Relaxed structures from a DFT study of these cases:
- an O vacancy with added 2 H near the interface of amorphous Al2O3 on amorphous InGa3Zn2O8
- an O vacancy near the interface of amorphous Al2O3 on amorphous InGa3Zn2O8

They can include metastable forms and reference structures, such as a clean host or a free molecule. Learned potentials proposed many of the starting structures, and made any amorphous part.

A periodic cell (Al52Ga30H2In10O157Zn20, charge +2), relaxed in r2SCAN:
271
Lattice="11 0 0 0 11 0 0 0 25.3497" pbc="T T T"
O 7.856 9.369 0.223
Ga 8.332 3.898 0.272
O 0.286 9.909 0.291
In 2.517 3.908 0.446
Zn 7.489 0.299 0.636
Zn 3.61 0.681 0.698
O 5.592 7.198 0.691
Ga 9.586 9.104 0.924
Ga 5.539 5.242 0.956
Ga 3.457 7.353 1.002
O 8.96 5.474 1.108
O 5.817 3.207 1.208
O 3.686 5.475 1.17
In 10.996 6.202 1.245
O 1.53 7.733 1.199
O 9.002 2.833 1.633
O 3.012 2.298 1.685
Zn 10.945 2.877 1.718
O 3.308 10.094 1.728
O 0.384 0.997 1.78
Zn 1.456 9.703 1.903
O 8.994 10.558 2.123
O 6.275 0.362 2.176
O 0.803 4.48 2.322
O 9.875 7.8 2.323
Ga 6.05 2.104 2.617
Zn 8.306 6.418 2.714
O 6.029 5.522 2.787
O 3.957 7.822 2.787
O 7.27 8.006 3.084
Ga 10.293 0.378 3.15
Zn 8.704 3.691 3.284
Ga 5.643 7.291 3.349
Ga 3.883 9.872 3.444
In 7.307 10.022 3.436
Ga 2.838 2.018 3.463
O 0.391 9.838 3.6
O 4.662 2.562 3.865
Zn 4.783 4.596 3.885
O 0.964 6.735 3.879
O 7.281 2.472 3.954
Ga 10.72 8.082 3.951
O 2.901 0.351 4.136
Ga 1.284 4.835 4.069
O 10.032 1.867 4.273
O 8.757 5.279 4.267
Zn 2.809 7.152 4.307
O 5.449 9.777 4.396
O 1.767 2.962 4.581
O 3.127 5.229 4.679
O 8.666 10.701 4.911
O 2.981 8.914 5.048
Zn 1.627 10.343 5.104
Ga 8.345 1.547 5.198
O 5.218 7.223 5.185
Ga 5.531 2.486 5.545
O 5.924 4.3 5.608
O 10.102 8.041 5.658
Zn 10.766 2.922 5.817
O 0.55 4.728 5.82
Ga 4.655 8.86 5.959
In 7.837 5.041 6.148
O 6.706 1.208 6.155
Zn 4.827 5.867 6.436
O 8.796 2.93 6.463
In 2.49 3.898 6.503
Zn 10.786 6.346 6.578
O 4.091 2.458 6.731
In 9.146 9.598 6.663
O 0.619 10.327 6.697
O 4.584 10.452 6.993
O 7.129 9.178 7.212
O 1.018 2.506 7.42
O 9.178 5.84 7.446
Ga 6.359 10.833 7.367
O 1.314 7.063 7.561
Zn 1.585 0.644 7.695
O 6.35 5.974 7.684
O 3.655 5.103 7.775
O 4.254 8.039 7.777
Ga 0.895 8.786 7.766
O 8.863 0.301 8.015
Ga 4.47 1.926 8.436
In 8.064 2.258 8.396
O 10.156 9.003 8.53
O 6.16 1.181 8.712
Zn 2.904 6.717 8.723
In 6.209 7.829 8.738
Ga 3.908 9.778 8.659
O 3.175 0.735 8.875
O 2.096 9.471 8.932
Ga 5.493 4.827 8.983
Ga 0.421 2.732 9.179
O 7.184 3.993 9.206
Zn 8.822 5.157 9.172
O 9.706 3.263 9.456
O 0.321 0.864 9.613
O 5.519 9.699 9.643
O 4.543 3.282 9.68
Ga 9.677 10.901 9.674
O 1.63 3.912 9.93
Ga 9.57 7.944 9.917
O 4.913 6.31 9.984
O 7.825 7.417 9.959
Zn 1.939 -0.001 10.316
O 10.105 6.25 10.332
Zn 6.41 0.229 10.492
O 8.315 1.006 10.524
O 2.211 6.85 10.734
Ga 3.14 3.33 10.861
O 9.84 9.5 11.017
In 0.724 5.365 11.221
O 3.007 9.796 11.334
In 9.063 2.72 11.513
O 2.629 1.702 11.576
Zn 7.791 6.367 11.592
Ga 4.377 6.377 11.752
Ga 2.216 8.294 11.946
O 10.887 3.454 12.087
O 3.636 4.627 12.092
O 8.218 4.555 12.12
O 5.6 0.708 12.256
H 10.794 0.75 12.274
Zn 3.747 0.146 12.507
O 6.07 6.799 12.459
Ga 1.158 1.364 12.737
Ga 9.879 9.084 12.845
O 3.536 7.506 13.023
O 8.506 7.847 12.964
O 0.621 8.281 13.02
H 6.232 10.41 13.153
O 0.582 5.574 13.313
O 8.292 1.682 13.461
Ga 6.424 1.813 13.485
O 2.1 10.968 13.559
O 6.214 3.605 13.701
Ga 6.801 7.982 13.673
Zn 4.302 4.134 13.786
Al 7.867 4.365 13.814
Al 0.094 3.965 13.855
O 1.223 2.6 14.031
O 6.548 9.914 13.95
Al 0.675 7.002 14.295
O 9.757 10.089 14.414
O 9.437 3.937 14.597
Ga 9.33 0.88 14.835
O 7.496 5.781 14.811
Al 3.743 7.492 14.858
O 4.243 5.691 15.019
O 5.59 1.374 15.154
O 5.774 7.632 15.193
O 3.437 9.256 15.212
Al 2.103 10.44 15.214
O 2.095 6.762 15.254
O 3.332 3.4 15.441
O 10.328 7.29 15.378
Al 6.414 10.845 15.522
Al 5.86 5.84 15.748
Al 1.494 2.465 15.804
O 0.817 4.236 15.761
Al 2.532 5.084 15.815
O 10.506 1.86 15.928
Al 8.766 6.549 15.874
Al 10.007 9.018 15.985
O 8.03 0.288 16.07
O 2.353 0.951 16.072
O 8.29 8.296 16.116
O 0.71 9.667 16.059
Al 4.805 2.703 16.212
Al 9.804 3.528 16.405
O 5.851 4.148 16.506
O 5.733 9.757 16.647
O 9.016 5.137 16.933
Al 6.663 8.235 16.861
Al 4.086 9.263 16.905
O 8.112 2.819 16.996
O 4.095 7.536 17.065
O 6.802 6.391 17.226
Al 7.365 4.374 17.427
Al 7.99 1.192 17.632
O 2.623 5.231 17.567
O 4.379 1.95 17.699
O 2.906 10.19 17.667
O 1.605 2.571 17.755
Al 1.179 9.616 17.811
Al 2.744 1.021 17.943
O 10.267 9.121 18.122
O 10.384 3.459 18.198
Al 2.886 6.889 18.163
O 1.468 7.934 18.232
O 6.565 0.573 18.404
Al 1.288 4.305 18.392
O 9.45 0.826 18.524
O 0.962 0.223 18.592
Al 10.998 1.802 18.562
O 0.22 5.71 18.576
O 6.965 8.509 18.575
Al 9.57 5.038 18.972
Al 7.346 6.8 19.029
Al 10.845 7.415 18.98
O 7.605 4.756 19.129
O 9.096 6.84 19.07
Al 5.198 1.52 19.268
Al 9.554 10.259 19.382
O 4.708 9.314 19.554
Al 6.43 9.958 19.588
O 3.424 0.934 19.692
O 3.516 6.738 19.778
O 1.974 4.233 20.099
O 6.018 6.389 20.126
O 6.071 2.837 20.191
O 0.556 1.91 20.261
O 8.077 10.204 20.276
Al 1.088 0.159 20.493
Al 6.204 4.632 20.577
Al 4.941 7.804 20.575
O 2.17 9.728 20.597
O 5.692 0.394 20.662
O 9.896 4.711 20.688
O 0.264 7.464 20.703
Al 3.856 10.451 20.686
O 10.555 10.309 20.793
Al 3.026 5.473 20.875
Al 1.402 3.012 21.279
O 6.359 8.716 21.347
O 4.451 4.561 21.409
Al 6.681 1.685 21.577
Al 0.143 5.807 21.591
Al 1.801 8.156 21.553
O 3.687 8.2 21.861
Al 7.705 9.641 21.926
O 8.359 2.366 21.958
O 7.277 4.877 22.045
O 1.893 6.252 21.973
Al 8.948 4.21 22.118
O 1.088 0.429 22.286
O 2.773 2.44 22.287
O 0.511 3.982 22.415
O 3.962 10.903 22.512
Al 10.709 10.209 22.618
Al 4.221 3.368 22.696
O 9.179 9.076 22.749
O 7.105 0.138 22.799
O 9.855 5.974 22.833
O 5.71 2.445 22.878
O 0.899 8.845 23.048
Al 2.559 0.817 23.072
Al 6.651 5.771 23.444
O 5.081 6.394 23.376
Al 4.276 7.904 23.473
Al 5.441 10.813 23.522
Al 8.755 1.715 23.574
Al 9.331 7.472 23.56
O 10.067 0.552 23.922
O 9.337 3.593 23.934
O 7.645 7.134 24.006
Al 0.107 3.977 24.092
O 5.491 9.124 24.064
O 4.113 3.489 24.454
O 2.966 8.031 24.637
O 2.166 0.555 24.729
Al 5.76 2.587 24.782
O 6.71 4.608 24.831
Al 1.138 8.407 24.793
O 5.2 0.843 24.936
O 7.584 1.957 24.895
O 0.972 5.192 24.999
O 10.346 7.716 24.995
O 0.598 2.623 25.115
Al 6.65 8.202 25.05
Al 0.469 0.767 25.268

A periodic cell (Al52Ga30H2In10O157Zn20, charge +2), relaxed in r2SCAN:
271
Lattice="11 0 0 0 11 0 0 0 25.3497" pbc="T T T"
O 7.868 9.375 0.219
Ga 8.329 3.922 0.28
O 0.297 9.921 0.289
In 2.515 3.913 0.446
O 5.582 7.186 0.636
Zn 7.538 0.318 0.653
Zn 3.618 0.693 0.724
Ga 9.597 9.107 0.924
Ga 5.537 5.239 0.959
Ga 3.467 7.357 0.993
O 8.966 5.495 1.095
O 5.832 3.216 1.21
O 3.685 5.479 1.163
O 1.545 7.745 1.189
In 0.011 6.212 1.257
O 8.994 2.846 1.633
O 3.021 2.313 1.691
Zn 10.936 2.89 1.723
O 3.318 10.086 1.718
O 0.381 1.013 1.787
Zn 1.463 9.71 1.906
O 9.004 10.568 2.119
O 6.288 0.364 2.162
O 0.814 4.482 2.316
O 9.883 7.804 2.32
Ga 6.052 2.1 2.619
Zn 8.313 6.41 2.724
O 6.028 5.529 2.782
O 3.972 7.82 2.775
O 7.27 8.01 3.043
Ga 10.298 0.384 3.165
Zn 8.705 3.662 3.315
Ga 5.652 7.294 3.359
Ga 3.887 9.864 3.438
In 7.313 10.023 3.431
Ga 2.843 2.021 3.468
O 0.397 9.843 3.6
O 0.976 6.736 3.849
O 4.668 2.549 3.868
Zn 4.797 4.585 3.891
Ga 10.732 8.083 3.949
O 7.28 2.442 3.963
O 2.897 0.345 4.117
Ga 1.294 4.834 4.066
O 10.019 1.876 4.281
O 8.737 5.267 4.274
Zn 2.818 7.151 4.3
O 5.458 9.775 4.383
O 1.769 2.963 4.582
O 3.135 5.231 4.672
O 8.675 10.691 4.912
O 2.998 8.914 5.034
Zn 1.643 10.34 5.114
Ga 8.334 1.53 5.223
O 5.232 7.225 5.183
Ga 5.521 2.461 5.561
O 5.916 4.278 5.605
O 10.087 8.017 5.637
Zn 10.735 2.942 5.841
O 0.545 4.731 5.807
Ga 4.677 8.868 5.96
O 6.702 1.193 6.189
In 7.817 5.038 6.165
Zn 4.809 5.862 6.418
O 8.785 2.913 6.483
In 2.475 3.887 6.509
Zn 10.781 6.342 6.587
O 4.072 2.444 6.732
In 9.115 9.559 6.66
O 0.621 10.314 6.694
O 4.583 10.457 6.989
O 7.093 9.148 7.186
O 0.988 2.52 7.439
Ga 6.357 10.816 7.431
O 9.18 5.815 7.452
O 1.331 7.047 7.547
Zn 1.533 0.652 7.704
O 6.33 5.967 7.663
O 3.648 5.094 7.761
O 4.24 8.04 7.758
Ga 0.893 8.767 7.761
O 8.787 0.256 8.05
Ga 4.437 1.912 8.444
In 8.023 2.248 8.415
O 10.136 8.921 8.456
Ga 3.882 9.778 8.643
O 6.128 1.182 8.745
Zn 2.916 6.716 8.721
In 6.179 7.812 8.736
O 3.139 0.715 8.863
Ga 5.457 4.819 8.968
O 2.081 9.433 8.954
Ga 0.391 2.742 9.206
O 7.15 3.995 9.185
Zn 8.811 5.135 9.18
O 9.664 3.239 9.478
O 0.274 0.853 9.6
O 5.512 9.707 9.609
O 4.493 3.282 9.67
Ga 9.614 10.921 9.71
O 1.598 3.929 9.943
O 7.803 7.332 9.924
Ga 9.536 7.9 9.853
O 4.876 6.305 9.963
O 10.113 6.237 10.327
Zn 1.897 10.985 10.312
Zn 6.313 0.245 10.564
O 8.271 1.005 10.575
O 2.284 6.845 10.791
Ga 3.107 3.318 10.872
O 9.799 9.461 10.941
In 0.734 5.399 11.253
O 2.978 9.816 11.357
O 2.522 1.696 11.532
In 9.026 2.709 11.553
Zn 7.718 6.291 11.56
Ga 4.268 6.374 11.732
Ga 2.228 8.316 12.004
O 10.815 3.548 12.095
O 8.083 4.483 12.145
O 3.6 4.606 12.11
O 5.451 0.878 12.196
H 10.697 0.879 12.28
O 5.996 6.691 12.446
Zn 3.666 0.203 12.505
Ga 1.094 1.409 12.754
Ga 9.846 9.006 12.751
O 8.44 7.798 12.894
O 0.598 8.285 12.989
O 3.526 7.514 13.085
O 0.621 5.631 13.354
O 1.998 0.016 13.585
O 8.227 1.647 13.586
Ga 6.358 1.678 13.565
Ga 6.749 7.853 13.647
Zn 4.313 4.164 13.797
O 6.17 3.493 13.866
Al 0.078 4.03 13.851
Al 7.796 4.309 13.855
O 1.259 2.705 13.985
O 6.464 9.816 13.981
H 7.373 10.143 14.104
O 9.639 10.1 14.2
Al 0.653 7.076 14.34
O 9.419 3.967 14.587
O 7.44 5.785 14.8
Ga 9.375 0.875 14.869
O 3.655 9.519 14.933
Al 3.771 7.595 14.957
O 5.346 1.189 15.111
O 4.21 5.721 15.086
O 5.709 7.649 15.198
Al 5.196 10.396 15.184
O 2.091 6.891 15.308
Al 2.112 10.488 15.262
O 10.273 7.362 15.362
O 3.307 3.438 15.458
Al 1.503 2.53 15.767
O 0.804 4.297 15.768
Al 2.523 5.146 15.797
Al 5.842 5.816 15.796
Al 8.762 6.551 15.845
O 10.595 1.92 15.871
Al 9.754 9.285 15.916
O 2.378 1.03 16.05
O 0.609 9.755 16.009
O 8.216 8.266 16.056
Al 4.763 2.651 16.171
O 8.668 10.899 16.301
Al 9.822 3.523 16.372
O 5.852 4.089 16.527
O 5.605 9.775 16.746
Al 6.633 8.301 16.809
O 8.137 2.651 16.901
O 8.934 5.09 16.907
O 3.971 7.661 17.08
O 6.702 6.454 17.233
Al 7.378 4.178 17.42
O 2.833 10.186 17.483
Al 8.091 1.002 17.581
O 2.596 5.245 17.557
O 4.396 1.919 17.689
Al 4.231 9.258 17.735
O 1.6 2.597 17.766
Al 1.073 9.631 17.754
Al 2.718 1.041 17.917
Al 2.791 6.89 18.138
O 10.372 3.478 18.182
O 10.252 9.153 18.231
O 1.427 7.978 18.252
O 6.633 0.523 18.431
Al 1.25 4.328 18.365
O 0.977 0.238 18.591
Al 0.007 1.83 18.59
O 0.188 5.744 18.556
O 6.927 8.537 18.556
O 9.464 0.902 18.681
Al 7.3 6.799 18.948
Al 9.543 5.045 18.955
O 9.045 6.827 19.043
Al 10.789 7.454 18.98
O 7.579 4.689 19.092
Al 5.234 1.489 19.234
O 4.668 9.313 19.468
Al 9.591 10.307 19.453
Al 6.505 9.969 19.613
O 3.443 0.885 19.652
O 3.516 6.765 19.742
O 1.949 4.271 20.083
O 6.031 6.376 20.112
O 6.074 2.794 20.197
O 0.596 1.925 20.277
O 8.114 10.204 20.334
Al 1.115 0.175 20.506
Al 6.22 4.605 20.546
Al 4.951 7.755 20.589
O 2.197 9.744 20.605
O 5.666 0.346 20.651
O 9.89 4.718 20.674
O 0.24 7.472 20.705
Al 3.872 10.478 20.747
Al 3.029 5.486 20.842
O 10.593 10.326 20.847
Al 1.418 3.046 21.279
O 6.328 8.766 21.264
O 4.451 4.557 21.365
Al 1.786 8.175 21.543
Al 6.686 1.665 21.587
Al 0.145 5.818 21.576
O 3.713 8.253 21.834
O 1.912 6.284 21.946
O 8.364 2.362 21.968
O 7.278 4.869 22.026
Al 7.694 9.631 21.957
Al 8.95 4.213 22.105
O 1.115 0.445 22.309
O 2.786 2.466 22.28
O 0.522 4.012 22.412
O 3.964 10.935 22.545
Al 10.723 10.232 22.649
Al 4.236 3.391 22.684
O 7.072 0.129 22.791
O 9.861 5.978 22.829
O 9.176 9.084 22.771
O 5.713 2.449 22.874
Al 2.567 0.861 23.101
O 0.905 8.853 23.051
O 5.096 6.417 23.267
Al 6.655 5.774 23.423
Al 4.283 7.915 23.456
Al 8.79 1.76 23.591
Al 9.342 7.474 23.564
Al 5.439 10.83 23.556
O 10.078 0.571 23.936
O 9.344 3.61 23.932
O 7.646 7.141 23.984
O 5.511 9.126 24.043
Al 0.112 4.009 24.091
O 4.122 3.513 24.444
O 2.977 8.03 24.619
O 2.175 0.59 24.753
Al 5.768 2.602 24.781
O 6.706 4.615 24.816
Al 1.148 8.411 24.793
O 7.592 1.963 24.89
O 5.196 0.866 24.951
O 0.983 5.217 24.997
O 10.357 7.722 24.996
Al 6.664 8.207 25.048
O 0.597 2.647 25.115
Al 0.476 0.786 25.285

A periodic cell (Al52Ga30H2In10O157Zn20, charge +2), relaxed in r2SCAN:
271
Lattice="11 0 0 0 11 0 0 0 25.3497" pbc="T T T"
O 7.88 9.359 0.215
Ga 8.336 3.897 0.275
O 0.313 9.915 0.304
In 2.545 3.885 0.406
Zn 7.566 0.305 0.631
O 5.594 7.167 0.646
Zn 3.647 0.653 0.697
Ga 5.551 5.218 0.941
Ga 9.608 9.096 0.919
Ga 3.455 7.324 1.016
O 8.966 5.472 1.085
O 5.853 3.191 1.188
O 3.695 5.447 1.164
In 0.004 6.194 1.236
O 1.539 7.729 1.216
O 9.016 2.811 1.611
O 3.032 2.283 1.655
Zn 10.958 2.881 1.713
O 3.322 10.079 1.731
O 0.407 1.003 1.804
Zn 1.469 9.705 1.924
O 6.285 0.339 2.113
O 9.017 10.562 2.102
O 0.794 4.488 2.319
O 9.875 7.784 2.306
Ga 6.046 2.068 2.594
Zn 8.311 6.375 2.715
O 6.015 5.496 2.778
O 3.962 7.798 2.784
O 7.269 7.98 3.037
Ga 10.293 0.38 3.169
Zn 8.721 3.592 3.309
Ga 5.647 7.265 3.339
Ga 2.814 1.986 3.426
In 7.309 10.001 3.382
Ga 3.883 9.859 3.452
O 0.389 9.83 3.606
O 4.646 2.503 3.831
Zn 4.763 4.531 3.844
O 7.265 2.402 3.946
O 0.972 6.735 3.896
Ga 10.718 8.075 3.926
O 2.869 0.33 4.125
Ga 1.284 4.828 4.06
O 8.727 5.213 4.249
O 9.982 1.867 4.29
Zn 2.812 7.158 4.326
O 5.468 9.795 4.364
O 1.77 2.963 4.536
O 3.138 5.227 4.691
O 8.66 10.667 4.871
O 3.035 8.912 5.058
Zn 1.64 10.291 5.127
Ga 8.279 1.485 5.238
O 5.247 7.232 5.173
Ga 5.475 2.393 5.534
O 5.858 4.219 5.576
O 9.999 7.983 5.582
Zn 10.669 2.936 5.84
O 0.521 4.699 5.797
Ga 4.757 8.887 5.954
In 7.753 4.995 6.108
O 6.642 1.128 6.168
Zn 4.749 5.83 6.329
O 8.722 2.88 6.495
In 2.441 3.842 6.484
Zn 10.706 6.319 6.501
In 9.016 9.489 6.595
O 4.026 2.42 6.709
O 0.554 10.288 6.671
O 4.582 10.425 7.02
O 6.988 9.067 7.077
O 0.953 2.486 7.389
O 9.107 5.807 7.373
O 1.234 7.089 7.423
Ga 6.375 10.784 7.514
O 6.269 5.919 7.582
Zn 1.494 0.622 7.651
O 3.608 5.101 7.743
O 4.216 7.996 7.828
Ga 0.781 8.781 7.781
O 8.595 0.181 7.962
Ga 4.385 1.864 8.414
In 7.977 2.258 8.449
Zn 2.779 6.745 8.548
O 10.011 8.947 8.482
O 6.089 1.222 8.742
In 6.202 7.767 8.675
Ga 3.852 9.736 8.663
O 3.085 0.664 8.814
Ga 5.368 4.753 8.829
O 2.018 9.367 8.971
Zn 8.884 5.12 9.116
Ga 0.364 2.678 9.166
O 7.113 4.046 9.235
O 9.659 3.237 9.431
O 0.214 0.788 9.49
O 5.584 9.732 9.521
O 4.434 3.256 9.615
Ga 9.557 10.827 9.575
O 1.624 3.822 9.886
O 7.753 7.199 9.948
Ga 9.451 7.863 9.924
O 5.163 6.164 10.058
O 10.256 6.251 10.096
Zn 1.873 0.031 10.296
O 8.277 0.987 10.447
Zn 6.311 0.278 10.575
O 2.346 6.777 10.63
Ga 3.115 3.232 10.902
O 9.714 9.46 10.924
In 0.696 5.269 11.122
Zn 7.026 5.705 11.056
O 3.04 9.835 11.248
O 2.554 1.607 11.533
In 9.042 2.605 11.552
Ga 4.083 6.283 11.576
Ga 2.156 8.355 11.753
O 10.875 3.402 12.019
O 8.203 4.488 11.982
O 5.468 1.027 12.138
O 3.559 4.547 12.118
H 10.921 0.598 12.158
Zn 3.83 0.124 12.512
O 5.814 6.227 12.588
Ga 1.207 1.208 12.803
O 0.523 8.269 12.752
Ga 9.704 9.18 12.757
O 3.459 7.551 12.858
O 8.028 8.49 12.986
O 0.622 5.523 13.188
O 8.362 1.634 13.416
Zn 4.852 4.538 13.6
O 2.216 10.869 13.621
Ga 6.419 1.571 13.662
Al 7.96 4.369 13.72
Ga 6.837 7.333 13.672
O 6.414 3.502 13.797
Al 0.111 3.913 13.769
H 7.123 10.108 13.944
O 1.151 2.501 14.038
Al 0.673 7.021 14.045
O 9.863 10.22 14.298
O 6.468 10.712 14.327
O 9.479 3.894 14.509
O 7.851 5.975 14.499
Al 3.63 7.5 14.62
Ga 9.351 0.988 14.863
O 4.142 5.762 15.017
O 2.013 6.806 15.118
O 10.346 7.425 15.078
O 5.796 7.634 15.202
O 3.424 9.133 15.284
Al 2.173 10.426 15.318
O 5.519 1.656 15.406
O 3.163 3.477 15.534
O 0.72 4.277 15.696
Al 2.42 5.118 15.735
Al 10.07 9.118 15.719
Al 1.525 2.506 15.813
Al 8.899 6.651 15.755
O 10.528 1.914 16.024
Al 6.37 0.266 16.124
O 2.349 0.97 16.113
O 0.699 9.706 16.109
O 8.194 0.38 16.192
O 8.471 8.376 16.166
Al 4.661 2.923 16.308
Al 9.892 3.66 16.342
Al 5.316 6.155 16.321
O 5.686 4.394 16.692
O 5.731 9.755 16.744
O 9.092 5.288 16.837
Al 6.843 8.373 16.826
O 8.159 3.027 16.877
Al 4.124 9.149 16.941
O 6.872 6.506 17.21
O 4.216 7.376 17.218
Al 7.383 4.565 17.309
O 2.555 5.272 17.513
Al 8.145 1.449 17.62
O 2.925 10.152 17.626
O 4.231 2.137 17.794
O 1.572 2.621 17.771
Al 1.159 9.629 17.872
O 6.513 0.937 17.969
Al 2.727 1.046 17.96
O 10.385 3.549 18.2
Al 2.841 6.847 18.24
O 1.506 7.945 18.246
Al 1.274 4.335 18.418
O 10.376 9.171 18.378
O 1.001 0.275 18.598
Al 0.021 1.871 18.551
O 7.033 8.547 18.585
O 9.45 0.954 18.659
O 0.25 5.769 18.654
Al 9.589 5.081 19.001
Al 7.387 6.831 19.026
O 7.641 4.81 19.058
O 9.121 6.869 19.15
Al 10.85 7.482 19.059
Al 5.227 1.572 19.176
Al 9.568 10.342 19.451
O 4.698 9.219 19.599
O 3.452 0.882 19.691
O 3.504 6.699 19.837
Al 6.43 9.755 19.773
O 1.988 4.239 20.116
O 6.032 6.393 20.098
O 6.122 2.843 20.17
O 0.573 1.942 20.266
O 8.086 10.189 20.305
Al 1.089 0.195 20.504
O 5.833 0.388 20.452
Al 6.244 4.631 20.534
Al 4.909 7.724 20.635
O 2.125 9.709 20.585
Al 3.806 10.396 20.641
O 9.914 4.711 20.709
O 0.279 7.469 20.781
Al 3.029 5.439 20.934
O 10.535 10.416 20.879
Al 1.43 3.008 21.294
O 4.49 4.55 21.392
O 6.393 8.697 21.356
Al 6.729 1.663 21.519
Al 0.165 5.795 21.618
Al 1.797 8.156 21.596
O 3.676 8.225 21.893
O 8.395 2.356 21.952
O 7.302 4.878 22.019
O 1.913 6.24 22.027
Al 7.763 9.627 21.965
Al 8.964 4.198 22.117
O 1.15 0.454 22.297
O 2.817 2.449 22.284
O 0.539 3.974 22.428
O 4.026 10.917 22.436
Al 4.278 3.352 22.667
Al 10.752 10.245 22.659
O 7.097 0.116 22.756
O 5.75 2.41 22.838
O 9.223 9.072 22.786
O 9.879 5.951 22.869
Al 2.627 0.823 23.064
O 0.936 8.877 23.083
O 5.114 6.418 23.279
Al 6.672 5.771 23.419
Al 4.287 7.903 23.495
Al 5.464 10.809 23.502
Al 8.807 1.742 23.574
Al 9.358 7.459 23.574
O 10.104 0.564 23.938
O 9.358 3.581 23.938
O 7.661 7.135 23.992
Al 0.123 3.983 24.098
O 5.507 9.124 24.063
O 4.165 3.499 24.425
O 2.207 0.549 24.718
O 2.982 8.011 24.656
Al 5.791 2.571 24.753
O 6.725 4.601 24.802
Al 1.161 8.411 24.815
O 5.191 0.847 24.895
O 7.603 1.936 24.869
O 0.999 5.19 25
O 10.376 7.714 25.001
Al 6.669 8.195 25.049
O 0.63 2.623 25.118
Al 0.515 0.77 25.282
